Relaxed point defects in MgGa2Se4 (R-3m)

Each is one defect in a periodic cell, named by the atoms that it adds and removes. Nearby atoms may have rearranged, and its site needn't be the most stable one. Unless it was free, the lattice is the bulk crystal's, which may come from another functional.

Se in place of one Mg atom (Ga14Mg6Se29, charge -4), relaxed in r2SCAN+rVV10:
49
Lattice="-9.7122 -3.3644 0 -7.7698 6.7288 0 -1.9424 -1.1215 -12.8594" pbc="T T T"
Mg -9.823 -1.277 -12.855
Mg -13.584 -1.185 -12.833
Mg -5.857 -1.114 -12.73
Mg -15.462 2.28 -12.663
Se -9.616 3.522 -11.517
Se -9.75 -3.45 -11.415
Se -3.792 -0.07 -11.441
Se -11.643 0.032 -11.417
Se -7.831 0.015 -11.425
Se -13.486 3.358 -11.36
Se -15.492 -0.024 -11.334
Ga -3.874 -0.02 -9.162
Ga -9.694 3.273 -9.216
Ga -9.712 -3.398 -9.132
Ga -11.648 -0.018 -9.107
Ga -7.748 -0.012 -9.116
Ga -15.464 -0.076 -9.022
Ga -13.602 3.349 -9.043
Se -9.733 5.563 -8.053
Se -9.703 -1.11 -8.039
Se -5.827 -1.126 -8.005
Se -15.543 2.231 -7.981
Se -11.705 2.194 -7.994
Se -7.731 2.203 -7.99
Se -13.508 -1.184 -7.948
Se -10.335 -2.975 -5.074
Se -13.334 3.638 -4.88
Se -4.126 0.171 -4.806
Se -5.888 3.413 -4.79
Se -7.892 0.022 -4.719
Se -11.823 0.262 -4.707
Se -9.675 3.422 -4.745
Ga -15.852 2.646 -3.786
Ga -9.944 5.753 -3.85
Ga -9.942 -0.978 -3.69
Ga -5.932 -1.041 -3.666
Ga -7.742 2.346 -3.681
Ga -4.013 2.39 -3.672
Ga -11.696 2.452 -3.609
Se -14.585 1.958 -1.587
Se -7.325 5.53 -1.6
Se -10.049 5.576 -1.547
Se -9.812 -1.201 -1.415
Se -7.651 2.068 -1.371
Se -3.845 2.117 -1.361
Se -5.889 -1.155 -1.335
Se -11.441 2.243 -1.298
Mg -9.478 3.43 -0.049
Mg -5.791 3.418 -0.037

Se in place of one Mg atom (Ga14Mg6Se29, charge +1, atomic moments summing to 0.7 μB), loosely relaxed in r2SCAN+rVV10:
49
Lattice="-9.7122 -3.3644 0 -7.7698 6.7288 0 -1.9424 -1.1215 -12.8594" pbc="T T T"
Mg -15.512 2.221 -12.856
Mg -11.65 2.223 -12.814
Mg -7.787 2.198 -12.802
Se -9.72 -3.37 -11.467
Se -15.524 -0.04 -11.454
Se -11.648 -0.027 -11.465
Se -3.858 0.009 -11.475
Se -13.602 3.37 -11.453
Se -7.772 -0.044 -11.428
Se -9.704 3.248 -11.301
Ga -11.669 -0.039 -9.151
Ga -9.746 -3.426 -9.11
Ga -15.533 -0.052 -9.14
Ga -3.858 -0.068 -9.118
Ga -7.755 -0.044 -9.112
Ga -13.594 3.325 -9.14
Ga -9.71 3.228 -9.003
Se -13.596 -1.191 -8.077
Se -9.734 -1.169 -8.078
Se -5.816 -1.175 -8.062
Se -15.556 2.198 -8.085
Se -11.725 2.164 -8.009
Se -7.716 2.165 -7.996
Se -9.721 5.543 -8.03
Se -11.708 0.077 -4.878
Se -7.699 0.081 -4.865
Se -9.703 -3.298 -4.84
Se -3.867 0.045 -4.791
Se -13.607 3.419 -4.803
Se -9.69 3.414 -4.79
Se -5.826 3.434 -4.791
Ga -9.713 -0.983 -3.87
Ga -11.668 2.286 -3.758
Ga -9.679 5.672 -3.76
Ga -5.829 -1.077 -3.732
Ga -15.567 2.312 -3.75
Ga -7.754 2.282 -3.72
Ga -3.888 2.293 -3.734
Se -9.719 -1.004 -1.571
Se -5.821 -1.127 -1.419
Se -15.565 2.234 -1.394
Se -11.651 2.287 -1.443
Se -7.775 2.27 -1.406
Se -3.9 2.283 -1.418
Se -9.702 5.613 -1.403
Mg -11.636 0.044 -0.069
Mg -7.773 0.019 -0.057
Se -9.712 -3.364 -0.005
Mg -3.911 0.022 -0.015

Se in place of one Ga atom (Ga13Mg7Se29, charge +1), relaxed in r2SCAN+rVV10:
49
Lattice="-9.7122 -3.3644 0 -7.7698 6.7288 0 -1.9424 -1.1215 -12.8594" pbc="T T T"
Mg -11.528 -4.409 -12.729
Mg -5.964 -1.063 -12.726
Mg -11.646 2.104 -12.728
Se -15.537 -0.013 -11.471
Se -3.894 -0.023 -11.486
Se -13.578 3.358 -11.486
Se -9.726 3.385 -11.488
Se -9.615 -3.334 -11.405
Se -11.664 -0.1 -11.402
Se -7.855 0.054 -11.404
Ga -15.538 0.01 -9.158
Ga -3.891 -0.002 -9.158
Ga -13.597 3.375 -9.158
Ga -9.721 3.38 -9.159
Ga -9.702 -3.347 -9.095
Ga -11.653 -0.001 -9.093
Ga -7.789 0.019 -9.092
Se -13.618 -1.135 -8.071
Se -5.836 -1.123 -8.076
Se -15.525 2.241 -8.065
Se -11.666 2.261 -8.073
Se -7.784 2.276 -8.069
Se -9.73 5.61 -8.074
Se -9.719 -1.119 -8.009
Se -9.495 -3.267 -4.874
Se -4.088 0.086 -4.871
Se -9.674 3.091 -4.942
Se -11.679 -0.06 -4.799
Se -7.785 -0.015 -4.807
Se -13.519 3.353 -4.8
Se -5.846 3.402 -4.794
Ga -9.704 -1.096 -3.721
Ga -5.882 -1.145 -3.718
Ga -11.61 2.178 -3.745
Ga -7.759 2.215 -3.727
Ga -15.458 2.262 -3.72
Ga -3.945 2.266 -3.727
Se -9.715 5.641 -3.707
Se -9.716 5.665 -1.475
Se -9.731 -1.143 -1.406
Se -5.817 -1.126 -1.404
Se -15.565 2.238 -1.411
Se -3.871 2.208 -1.413
Se -11.613 2.27 -1.426
Se -7.788 2.264 -1.409
Mg -11.664 0.012 -0.021
Mg -7.776 -0.007 -0.013
Mg -13.594 3.336 -0.034
Mg -5.816 3.36 -0.023

Mg in place of one Se atom (Ga14Mg8Se27, charge +2), relaxed in r2SCAN+rVV10:
49
Lattice="-9.7122 -3.3644 0 -7.7698 6.7288 0 -1.9424 -1.1215 -12.8594" pbc="T T T"
Mg -11.621 2.088 -12.731
Mg -19.059 2.352 -12.478
Mg -6.192 -1.098 -12.45
Se -3.9 -0.039 -11.639
Se -15.569 0.01 -11.496
Se -13.554 3.307 -11.499
Se -9.758 3.413 -11.483
Se -11.667 -0.125 -11.426
Se -9.439 -3.219 -11.34
Se -7.97 0.193 -11.326
Ga -15.547 -0.001 -9.176
Ga -3.898 -0.04 -9.234
Ga -13.584 3.317 -9.163
Ga -11.645 -0.03 -9.106
Ga -9.72 3.34 -9.146
Ga -9.666 -3.356 -9.03
Ga -7.802 0.027 -9.016
Se -13.625 -1.189 -8.15
Se -5.818 -1.151 -8.132
Se -11.655 2.22 -8.069
Se -9.744 5.602 -8.134
Se -9.727 -1.126 -7.969
Se -15.497 2.198 -8.046
Se -7.776 2.292 -8.036
Se -9.697 -3.384 -4.865
Se -3.884 -0.031 -4.871
Se -11.657 -0.008 -4.847
Se -7.726 0.013 -4.83
Se -13.576 3.381 -4.808
Se -9.704 3.38 -4.816
Se -5.853 3.394 -4.826
Ga -9.669 -1.152 -3.891
Ga -3.938 2.203 -3.889
Ga -5.78 -1.1 -3.756
Ga -11.643 2.225 -3.792
Ga -7.787 2.243 -3.766
Ga -15.549 2.29 -3.781
Ga -9.718 5.485 -3.493
Mg -1.945 0.529 -1.646
Se -9.745 -1.179 -1.499
Se -3.88 2.159 -1.504
Se -11.588 2.325 -1.465
Se -5.793 -1.109 -1.409
Se -15.635 2.235 -1.439
Se -7.788 2.268 -1.432
Mg -13.593 3.325 -0.104
Mg -7.754 0.035 -0.015
Mg -11.693 0.114 -0.043
Mg -5.858 3.413 -0.011

Mg in place of one Se atom (Ga14Mg8Se27, charge -2), loosely relaxed in r2SCAN+rVV10:
49
Lattice="-9.7122 -3.3644 0 -7.7698 6.7288 0 -1.9424 -1.1215 -12.8594" pbc="T T T"
Mg -15.569 2.067 -12.851
Mg -9.689 -1.252 -12.838
Mg -11.668 1.898 -12.58
Mg -19.11 2.139 -12.638
Mg -6.265 -1.439 -12.476
Se -3.969 -0.471 -11.999
Se -15.568 -0.192 -11.45
Se -9.723 3.218 -11.464
Se -9.59 -3.409 -11.304
Se -11.735 -0.355 -11.34
Se -7.925 0.004 -11.295
Se -13.603 3.067 -11.301
Ga -3.951 0.218 -9.3
Ga -15.544 -0.015 -9.096
Ga -9.673 3.337 -9.114
Ga -9.809 -3.436 -8.966
Ga -7.822 -0.114 -8.953
Ga -11.757 -0.017 -9.008
Ga -13.629 3.31 -8.972
Se -9.832 -1.165 -7.966
Se -15.611 2.203 -8.01
Se -11.6 2.237 -8.039
Se -7.771 2.184 -8.041
Se -9.734 5.464 -8.019
Se -5.949 -1.242 -7.948
Se -13.684 -0.745 -7.778
Se -3.24 0.357 -5.394
Se -9.499 -3.291 -4.906
Se -7.875 0.182 -4.923
Se -11.587 0.2 -4.825
Se -5.889 3.425 -4.813
Se -13.474 3.456 -4.757
Se -9.68 3.521 -4.762
Ga -3.849 2.282 -4.086
Ga -9.655 -1.04 -3.945
Ga -5.513 -0.613 -3.809
Ga -15.391 2.363 -3.801
Ga -7.822 2.291 -3.746
Ga -11.606 2.37 -3.715
Ga -9.636 5.784 -3.739
Mg -2.038 0.505 -1.678
Se -3.984 2.111 -1.699
Se -9.73 -1.241 -1.572
Se -15.591 2.078 -1.451
Se -11.604 2.193 -1.363
Se -7.852 2.163 -1.383
Se -5.876 -1.323 -1.313
Mg -11.736 -0.151 -0.069
Mg -5.845 3.22 -0.032

Mg in place of one Se atom (Ga14Mg8Se27, charge -4), loosely relaxed in r2SCAN+rVV10:
49
Lattice="-9.7122 -3.3644 0 -7.7698 6.7288 0 -1.9424 -1.1215 -12.8594" pbc="T T T"
Mg -15.603 2.156 -12.855
Mg -5.789 -1.146 -12.845
Mg -19.302 2.156 -12.779
Mg -11.585 2.257 -12.77
Mg -7.803 2.279 -12.763
Se -11.642 -0.042 -11.52
Se -7.766 -0.019 -11.525
Se -3.845 -0.038 -11.46
Se -13.616 3.321 -11.49
Se -9.664 -3.337 -11.443
Se -15.486 -0.053 -11.435
Se -9.695 3.359 -11.264
Ga -11.692 0.011 -9.166
Ga -7.791 0.013 -9.19
Ga -10.063 -3.479 -9.057
Ga -15.52 0.056 -9.092
Ga -13.615 3.339 -9.138
Ga -3.678 -0.127 -9.043
Ga -9.647 3.696 -8.801
Se -5.934 -1.165 -8.17
Se -13.615 -1.08 -8.117
Se -9.73 -0.988 -8.141
Se -11.724 2.176 -8.131
Se -7.651 2.159 -8.081
Se -15.561 2.302 -8.122
Mg -2.068 -0.919 -7.187
Se -10.236 -3.282 -5.186
Se -13.206 3.49 -4.997
Se -11.695 0.106 -4.851
Se -7.789 -0.073 -4.826
Se -3.94 -0.012 -4.814
Se -9.584 3.349 -4.784
Se -5.789 3.375 -4.819
Ga -9.816 -1.143 -3.885
Ga -5.859 -1.189 -3.77
Ga -3.907 2.312 -3.768
Ga -15.576 2.683 -3.845
Ga -7.623 2.236 -3.744
Ga -11.6 2.293 -3.721
Ga -9.786 5.593 -3.721
Se -9.721 -1.238 -1.562
Se -5.806 -1.196 -1.451
Se -3.901 2.207 -1.451
Se -15.516 2.124 -1.401
Se -11.599 2.219 -1.413
Se -7.753 2.188 -1.423
Se -9.677 5.58 -1.421
Mg -7.768 -0.079 -0.055
Mg -11.63 -0.085 -0.038

Ga in place of one Se atom (Ga15Mg7Se27, charge +1), relaxed in r2SCAN+rVV10:
49
Lattice="-9.7122 -3.3644 0 -7.7698 6.7288 0 -1.9424 -1.1215 -12.8594" pbc="T T T"
Mg -11.578 -4.424 -12.705
Mg -5.821 -1.04 -12.485
Mg -11.557 2.201 -12.476
Se -15.504 0.01 -11.513
Se -9.616 -3.31 -11.443
Se -11.604 -0.083 -11.408
Se -7.828 0.07 -11.43
Se -3.818 0.069 -11.417
Se -13.598 3.348 -11.356
Se -9.605 3.42 -11.433
Ga -15.559 0.009 -9.188
Ga -9.718 -3.343 -9.122
Ga -11.672 -0.007 -9.089
Ga -7.809 0.02 -9.106
Ga -3.918 0.013 -9.095
Ga -9.731 3.387 -9.109
Ga -13.67 3.332 -9.037
Se -13.644 -1.094 -8.062
Se -5.877 -1.113 -8.057
Se -7.777 2.258 -8.071
Se -9.741 5.629 -8.065
Se -9.728 -1.123 -8.027
Se -15.621 2.198 -8.016
Se -11.67 2.237 -8.05
Se -4.031 0.041 -5.034
Se -9.715 3.199 -5.036
Se -9.793 -3.432 -4.793
Se -11.699 -0.088 -4.819
Se -7.852 -0.054 -4.796
Se -13.652 3.303 -4.849
Se -5.87 3.325 -4.772
Ga -5.855 -1.143 -3.881
Ga -11.648 2.187 -3.891
Ga -9.928 5.467 -3.868
Ga -3.939 2.15 -3.766
Ga -15.614 2.209 -3.751
Ga -7.852 2.205 -3.762
Ga -9.779 -1.215 -3.735
Se -5.579 -1.103 -1.536
Se -11.516 2.476 -1.548
Ga -10.625 5.076 -1.541
Se -9.696 -1.154 -1.403
Se -3.734 2.144 -1.434
Se -15.587 2.259 -1.424
Se -7.817 2.316 -1.424
Mg -7.706 0.013 -0.062
Mg -5.741 3.341 -0.117
Mg -11.6 0.086 -0.034
Mg -13.591 3.368 -0.036

Ga in place of one Se atom (Ga15Mg7Se27, charge +3), relaxed in r2SCAN+rVV10:
49
Lattice="-9.7122 -3.3644 0 -7.7698 6.7288 0 -1.9424 -1.1215 -12.8594" pbc="T T T"
Mg -9.756 -1.176 -12.792
Mg -15.502 2.3 -12.777
Mg -6.053 -1.032 -12.666
Mg -11.589 -4.169 -12.453
Mg -11.833 1.964 -12.486
Se -9.796 3.427 -11.695
Se -15.563 0.057 -11.487
Se -4.038 0.051 -11.462
Se -7.956 0.114 -11.412
Se -13.591 3.441 -11.418
Se -9.56 -3.317 -11.312
Se -11.708 -0.233 -11.348
Ga -9.821 3.449 -9.258
Ga -15.589 0.063 -9.163
Ga -7.866 0.068 -9.09
Ga -3.995 0.07 -9.13
Ga -13.672 3.442 -9.08
Ga -9.746 -3.304 -8.993
Ga -11.722 0.011 -9.035
Se -7.89 2.361 -8.162
Se -11.693 2.312 -8.115
Se -9.821 5.633 -8.128
Se -13.701 -1.088 -8.032
Se -9.767 -1.065 -7.965
Se -5.922 -1.047 -8.037
Se -15.568 2.257 -8.02
Se -9.671 -3.343 -4.896
Se -9.703 3.333 -4.916
Se -5.777 3.314 -4.876
Se -13.51 3.375 -4.85
Se -7.713 -0.076 -4.826
Se -11.616 -0.015 -4.792
Se -3.783 -0.073 -4.706
Ga -15.475 2.241 -3.946
Ga -7.768 2.186 -3.93
Ga -11.604 2.222 -3.752
Ga -9.592 5.535 -3.753
Ga -9.68 -1.151 -3.737
Ga -5.785 -1.162 -3.702
Ga -3.847 2.221 -3.745
Ga -8.286 4.82 -1.745
Se -15.682 2.25 -1.562
Se -7.884 2.389 -1.552
Se -9.768 -1.146 -1.402
Se -5.859 -1.099 -1.381
Se -3.885 2.17 -1.43
Se -11.671 2.349 -1.425
Mg -11.732 0.049 -0.068
Mg -5.746 3.358 -0.021

Ga in place of one Se atom (Ga15Mg7Se27, charge -1), relaxed in r2SCAN+rVV10:
49
Lattice="-9.7122 -3.3644 0 -7.7698 6.7288 0 -1.9424 -1.1215 -12.8594" pbc="T T T"
Mg -15.55 2.261 -12.855
Mg -13.604 -1.146 -12.843
Mg -5.798 -1.112 -12.835
Mg -11.642 2.234 -12.844
Mg -9.715 5.607 -12.727
Se -15.548 0.021 -11.472
Se -11.662 -0.02 -11.471
Se -7.765 0.002 -11.491
Se -13.58 3.363 -11.466
Se -9.665 -3.331 -11.427
Se -3.925 0.03 -11.387
Se -9.709 3.3 -11.426
Ga -11.704 -0.017 -9.152
Ga -7.773 0.022 -9.177
Ga -15.568 0.093 -9.153
Ga -13.547 3.376 -9.147
Ga -9.686 -3.289 -9.046
Ga -3.946 0.043 -8.993
Ga -9.687 3.313 -9.042
Ga -9.715 5.607 -8.452
Se -5.93 -1.145 -8.067
Se -13.685 -1.029 -8.067
Se -9.712 -1.001 -8.082
Se -11.684 2.171 -8.078
Se -7.694 2.195 -8.073
Se -15.477 2.311 -8.071
Se -9.718 -3.377 -4.821
Se -11.64 -0.008 -4.806
Se -7.768 -0.019 -4.815
Se -3.864 -0.014 -4.812
Se -13.592 3.35 -4.815
Se -9.714 3.374 -4.818
Se -5.823 3.362 -4.813
Ga -9.712 -1.139 -3.711
Ga -5.828 -1.141 -3.734
Ga -15.545 2.233 -3.719
Ga -11.657 2.234 -3.721
Ga -7.769 2.226 -3.743
Ga -3.881 2.235 -3.732
Ga -9.706 5.597 -3.694
Se -9.72 -1.151 -1.407
Se -5.808 -1.116 -1.431
Se -11.657 2.234 -1.417
Se -7.776 2.23 -1.439
Se -3.9 2.242 -1.427
Se -15.562 2.262 -1.416
Se -9.695 5.606 -1.393
Mg -7.768 -0.022 -0.004
Mg -5.847 3.381 -0.001

Ga in place of one Se atom (Ga15Mg7Se27, charge -3), loosely relaxed in r2SCAN+rVV10:
49
Lattice="-9.7122 -3.3644 0 -7.7698 6.7288 0 -1.9424 -1.1215 -12.8594" pbc="T T T"
Mg -13.612 -1.158 -12.817
Mg -9.746 -1.159 -12.808
Mg -5.821 -1.137 -12.85
Mg -15.579 2.232 -12.803
Mg -7.81 2.249 -12.812
Mg -11.651 2.256 -12.831
Mg -9.739 5.589 -12.763
Se -15.551 -0.013 -11.458
Se -11.681 0.001 -11.465
Se -7.781 -0.015 -11.496
Se -3.929 -0.009 -11.456
Se -13.612 3.35 -11.472
Se -9.718 -3.364 -11.436
Se -9.729 3.333 -11.431
Ga -7.775 0.016 -9.155
Ga -15.542 0.037 -9.108
Ga -11.688 0.038 -9.112
Ga -13.615 3.361 -9.118
Ga -10.061 -3.48 -9.034
Ga -3.591 -0.166 -9.049
Ga -9.691 3.736 -9.022
Se -13.631 -1.09 -8.129
Se -5.889 -1.142 -8.139
Se -9.725 -1.035 -8.13
Se -11.689 2.239 -8.121
Se -7.728 2.211 -8.121
Se -15.566 2.287 -8.136
Ga -9.73 5.641 -7.421
Se -3.896 -0.027 -4.867
Se -9.672 -3.373 -4.826
Se -11.658 -0.034 -4.816
Se -7.772 -0.028 -4.832
Se -13.577 3.337 -4.816
Se -9.711 3.306 -4.836
Se -5.831 3.351 -4.816
Ga -9.71 5.578 -3.807
Ga -9.707 -1.143 -3.724
Ga -5.828 -1.138 -3.722
Ga -15.521 2.238 -3.713
Ga -11.656 2.198 -3.714
Ga -7.775 2.203 -3.732
Ga -3.908 2.21 -3.741
Se -9.724 5.593 -1.491
Se -9.737 -1.147 -1.425
Se -5.858 -1.148 -1.417
Se -15.563 2.229 -1.411
Se -11.673 2.224 -1.411
Se -7.786 2.212 -1.427
Se -3.917 2.236 -1.437

Ga in place of one Se atom (Ga15Mg7Se27, charge +2, atomic moments summing to 0.6 μB), relaxed in r2SCAN+rVV10:
49
Lattice="-9.7122 -3.3644 0 -7.7698 6.7288 0 -1.9424 -1.1215 -12.8594" pbc="T T T"
Mg -9.784 -1.124 -12.842
Mg -15.587 2.286 -12.837
Mg -6.021 -1.025 -12.677
Mg -11.654 -4.264 -12.48
Mg -11.805 2.088 -12.508
Se -15.587 0.054 -11.494
Se -9.783 3.418 -11.505
Se -9.634 -3.297 -11.36
Se -11.721 -0.145 -11.384
Se -7.942 0.103 -11.418
Se -4.032 0.072 -11.441
Se -13.659 3.436 -11.436
Ga -15.571 0.045 -9.167
Ga -11.684 0.005 -9.063
Ga -3.942 0.04 -9.11
Ga -7.821 0.054 -9.097
Ga -13.629 3.416 -9.1
Ga -9.732 3.387 -9.137
Ga -9.712 -3.321 -9.037
Se -13.662 -1.09 -8.05
Se -11.69 2.272 -8.08
Se -7.79 2.297 -8.062
Se -9.763 5.633 -8.089
Se -9.735 -1.079 -7.995
Se -5.883 -1.08 -8.045
Se -15.543 2.248 -8.037
Se -9.618 -3.324 -4.973
Se -9.706 3.265 -4.983
Se -5.774 3.312 -4.86
Se -7.705 -0.061 -4.804
Se -11.613 -0.03 -4.791
Se -13.519 3.365 -4.828
Se -3.781 -0.07 -4.743
Ga -15.499 2.235 -3.913
Ga -7.776 2.207 -3.901
Ga -9.672 -1.177 -3.751
Ga -11.597 2.215 -3.759
Ga -9.54 5.498 -3.836
Ga -5.763 -1.154 -3.713
Ga -3.841 2.197 -3.745
Se -15.75 2.241 -1.552
Ga -8.518 4.973 -1.636
Se -7.932 2.452 -1.54
Se -9.785 -1.172 -1.412
Se -5.856 -1.074 -1.389
Se -3.914 2.197 -1.425
Se -11.669 2.366 -1.43
Mg -11.733 0.066 -0.078
Mg -5.826 3.38 -0.014

Ga in place of one Se atom (Ga15Mg7Se27, charge -2, atomic moments summing to 0.5 μB), relaxed in r2SCAN+rVV10:
49
Lattice="-9.7122 -3.3644 0 -7.7698 6.7288 0 -1.9424 -1.1215 -12.8594" pbc="T T T"
Mg -13.617 -1.158 -12.83
Mg -9.733 -1.162 -12.836
Mg -5.81 -1.122 -12.84
Mg -15.571 2.247 -12.83
Mg -11.648 2.243 -12.83
Mg -7.815 2.257 -12.83
Mg -9.734 5.596 -12.711
Se -15.557 0.005 -11.465
Se -11.678 -0.015 -11.469
Se -7.779 -0.008 -11.498
Se -13.6 3.356 -11.469
Se -9.694 -3.35 -11.415
Se -3.936 0.013 -11.405
Se -9.726 3.315 -11.402
Ga -7.78 0.015 -9.174
Ga -11.708 0.003 -9.135
Ga -15.562 0.069 -9.133
Ga -13.571 3.366 -9.135
Ga -9.848 -3.372 -9.021
Ga -3.817 -0.048 -9.002
Ga -9.687 3.482 -8.999
Se -13.673 -1.058 -8.093
Se -5.927 -1.15 -8.098
Se -9.723 -1.006 -8.105
Se -11.693 2.189 -8.091
Se -7.702 2.188 -8.089
Se -15.509 2.301 -8.101
Ga -9.731 5.616 -7.891
Se -9.699 -3.385 -4.823
Se -11.649 -0.03 -4.812
Se -7.774 -0.036 -4.826
Se -3.884 -0.027 -4.832
Se -13.597 3.329 -4.817
Se -9.719 3.335 -4.822
Se -5.836 3.34 -4.814
Ga -9.714 -1.151 -3.714
Ga -5.834 -1.156 -3.731
Ga -15.542 2.216 -3.712
Ga -11.666 2.207 -3.717
Ga -7.781 2.202 -3.734
Ga -3.895 2.219 -3.736
Ga -9.71 5.581 -3.744
Se -9.735 -1.162 -1.41
Se -5.832 -1.134 -1.424
Se -15.576 2.246 -1.407
Se -11.67 2.225 -1.411
Se -7.789 2.214 -1.428
Se -3.919 2.238 -1.43
Se -9.71 5.598 -1.434

Ga in place of one Mg atom (Ga33Mg15Se64, charge +1), relaxed in r2SCAN+rVV10:
112
Lattice="-15.5395 0 0 -7.7698 -13.4576 0 -7.7698 4.4859 12.8594" pbc="T T T"
Mg -15.541 -13.456 -0.001
Mg -21.345 -10.069 -0.001
Mg -9.721 -10.061 0.001
Mg -11.656 -6.727 0
Mg -7.767 -6.719 0.002
Mg -3.886 -6.727 -0.001
Mg -13.592 -3.393 -0.001
Mg -9.71 -3.369 0.003
Mg -5.838 -3.363 0.003
Mg -11.627 -0.007 0.002
Se -21.412 -12.361 1.365
Se -9.668 -12.356 1.363
Se -17.491 -12.329 1.412
Se -13.597 -12.324 1.411
Se -19.417 -8.976 1.412
Se -15.541 -8.97 1.409
Se -11.657 -8.977 1.412
Se -7.763 -8.972 1.401
Se -17.475 -5.602 1.413
Se -13.609 -5.609 1.414
Se -9.717 -5.61 1.408
Se -5.823 -5.604 1.408
Se -15.546 -2.188 1.362
Se -11.664 -2.246 1.403
Se -7.776 -2.236 1.408
Se -3.888 -2.231 1.4
Ga -23.309 -8.95 3.71
Ga -19.417 -8.957 3.721
Ga -15.541 -8.959 3.717
Ga -11.664 -8.954 3.721
Ga -21.369 -5.592 3.717
Ga -17.483 -5.604 3.722
Ga -13.602 -5.606 3.723
Ga -9.712 -5.593 3.717
Ga -19.432 -2.23 3.709
Ga -15.543 -2.213 3.706
Ga -11.652 -2.234 3.712
Ga -7.772 -2.228 3.716
Ga -17.47 1.131 3.706
Ga -13.612 1.126 3.707
Ga -9.707 1.141 3.721
Ga -5.835 1.144 3.72
Se -21.369 -10.095 4.778
Se -17.481 -10.081 4.806
Se -13.6 -10.079 4.807
Se -9.712 -10.091 4.779
Se -19.429 -6.718 4.802
Se -15.543 -6.721 4.807
Se -11.654 -6.716 4.804
Se -7.771 -6.719 4.8
Se -9.716 -3.351 4.8
Se -17.475 -3.346 4.777
Se -13.613 -3.348 4.777
Se -5.827 -3.349 4.799
Se -15.543 0.012 4.793
Se -11.667 0.016 4.778
Se -7.771 0.012 4.803
Se -3.876 0.02 4.777
Se -27.205 -8.988 8.081
Se -23.311 -8.98 8.055
Se -19.415 -8.983 8.08
Se -15.539 -8.98 8.065
Se -25.254 -5.618 8.059
Se -21.365 -5.617 8.059
Se -17.469 -5.62 8.081
Se -13.607 -5.622 8.082
Se -19.427 -2.252 8.055
Se -11.652 -2.25 8.055
Se -23.311 -2.249 8.058
Se -15.538 -2.247 8.051
Se -21.369 1.123 8.079
Se -17.481 1.111 8.052
Se -13.601 1.114 8.052
Se -9.713 1.127 8.08
Ga -25.246 -10.113 9.139
Ga -21.374 -10.108 9.137
Ga -23.31 -6.74 9.142
Ga -19.429 -6.733 9.147
Ga -11.649 -6.738 9.148
Ga -21.369 -3.375 9.141
Ga -17.479 -3.363 9.136
Ga -13.598 -3.364 9.136
Ga -9.712 -3.376 9.141
Ga -19.418 -0.014 9.137
Ga -15.54 -0.009 9.141
Ga -11.665 -0.01 9.137
Ga -7.772 -0.018 9.148
Ga -17.47 -10.094 9.151
Ga -13.612 -10.098 9.152
Ga -15.539 -6.755 9.152
Se -21.365 -3.359 11.45
Se -17.474 -3.36 11.445
Se -13.606 -3.366 11.445
Se -19.425 0.009 11.446
Se -15.541 0.002 11.449
Se -11.665 0.007 11.446
Se -17.486 3.355 11.447
Se -13.592 3.36 11.446
Se -15.537 -6.78 11.496
Se -27.194 -6.738 11.457
Se -23.307 -6.733 11.45
Se -19.418 -6.722 11.456
Se -25.258 -3.364 11.45
Se -23.319 0.003 11.457
Se -21.414 3.387 11.495
Se -9.671 3.393 11.494
Mg -19.455 -8.962 12.856
Ga -15.541 -8.97 12.858
Mg -25.244 -5.606 12.855
Mg -21.372 -5.599 12.855
Mg -23.314 -2.249 12.856
Mg -9.737 1.1 12.858
